Relaxed crystal structures

La2ZnNiO6 (R-3), relaxed in r2SCAN:
{"group": "R-3", "cell": {"a": 5.503, "c": 13.156}, "sites": [["La", "6c", 0, 0, 0.2508], ["Zn", "3a", 0, 0, 0], ["Ni", "3b", 0, 0, 0.5], ["O", "18f", 0.0156, 0.4519, 0.2478]]}

LaMnSbO6 (P312), relaxed in r2SCAN:
{"group": "P312", "cell": {"a": 5.125, "c": 5.225}, "sites": [["La", "1a", 0, 0, 0], ["Mn", "1d", "1/3", "2/3", 0.5], ["Sb", "1f", "2/3", "1/3", 0.5], ["O", "6l", 0.0115, 0.3796, 0.2928]]}

LaMnSbO6 (Pna21), relaxed in r2SCAN:
{"group": "Pna2_1", "cell": {"a": 10.659, "b": 5.488, "c": 7.469}, "sites": [["La", "4a", 0.4577, 0.0436, 0.25], ["Mn", "4a", 0.3618, 0.5494, 0.5008], ["Sb", "4a", 0.3553, 0.5496, 0.9967], ["O", "4a", 0.2934, 0.8611, 0.4458], ["O", "4a", 0.2867, 0.8774, 0.0479], ["O", "4a", 0.5212, 0.7215, 0.4641], ["O", "4a", 0.5258, 0.7196, 0.0352], ["O", "4a", 0.6279, 0.351, 0.2428], ["O", "4a", 0.3557, 0.4554, 0.2539]]}

LaTiNbO6 (P312), relaxed in r2SCAN:
{"group": "P312", "cell": {"a": 5.217, "c": 5.161}, "sites": [["La", "1a", 0, 0, 0], ["Ti", "1d", "1/3", "2/3", 0.5], ["Nb", "1f", "2/3", "1/3", 0.5], ["O", "6l", 0.0033, 0.3757, 0.2888]]}

LaTiNbO6 (P3), relaxed in r2SCAN:
{"group": "P3", "cell": {"a": 5.221, "c": 5.166}, "sites": [["La", "1a", 0, 0, 0], ["Ti", "1b", "1/3", "2/3", 0.5341], ["Nb", "1c", "2/3", "1/3", 0.4798], ["O", "3d", 0.0045, 0.3725, 0.2954], ["O", "3d", 0.6223, 0.9985, 0.7185]]}

La2GdO3 (Immm), relaxed in r2SCAN:
{"group": "Immm", "cell": {"a": 3.549, "b": 10.824, "c": 5.059}, "sites": [["Gd", "2a", 0, 0, 0], ["La", "4g", 0, 0.329, 0], ["O", "2c", 0.5, 0.5, 0], ["O", "4h", 0, 0.3502, 0.5]]}
